Relaxed surfaces of LaNb2O6 (C2/m)

Miller indices refer to the conventional cell with roughly a = 9.8 Å, b = 4.1 Å, c = 7.3 Å, beta = 115.4°. A slab's termination, or an adsorbate's site, needn't be the most stable one. Unless it was free, the lattice is the bulk crystal's, which may come from another functional.

A (40-3) slab (6 La, 12 Nb and 36 O atoms), relaxed in r2SCAN:
54
Lattice="4.0644 0 0 2.0322 15.5086 0 0 0 26.6783" pbc="T T F"
O 4.064 4.95 7.58
O 4.064 1.362 8.167
La 2.032 6.183 8.162
O 2.032 9.442 8.209
O 4.064 7.635 8.265
O 4.064 11.529 8.25
Nb 4.064 3.158 8.426
O 2.032 3.393 8.351
Nb 4.064 9.52 8.506
O 4.064 14.16 9.754
Nb 4.064 12.28 9.957
La 2.032 15.437 10.145
O 2.032 12.464 10.243
O 2.032 5.35 10.291
O 4.064 9.996 10.276
Nb 2.032 3.199 10.462
O 4.064 3.231 10.462
O 2.032 1.345 10.743
O 2.032 7.763 11.98
Nb 2.032 5.91 12.23
O 4.064 12.193 12.168
O 2.032 3.833 12.325
O 4.064 5.906 12.301
Nb 2.032 12.265 12.4
O 2.032 14.348 12.366
La 4.064 9.102 12.5
O 2.032 10.432 12.787
O 4.064 1.167 13.891
La 2.032 2.496 14.178
O 2.032 12.76 14.312
Nb 2.032 14.842 14.279
O 2.032 5.693 14.378
Nb 4.064 5.689 14.448
O 4.064 7.765 14.353
O 4.064 14.915 14.51
O 4.064 3.835 14.698
O 4.064 10.254 15.935
O 2.032 8.368 16.216
Nb 4.064 8.399 16.217
O 2.032 1.602 16.403
O 4.064 6.249 16.387
O 2.032 14.643 16.436
La 2.032 11.671 16.534
Nb 4.064 14.827 16.721
O 4.064 12.948 16.924
Nb 2.032 2.079 18.172
O 4.064 8.205 18.328
Nb 2.032 8.441 18.252
O 2.032 0.07 18.428
O 2.032 3.964 18.414
O 4.064 2.156 18.469
La 4.064 5.416 18.516
O 2.032 10.237 18.511
O 2.032 6.649 19.099
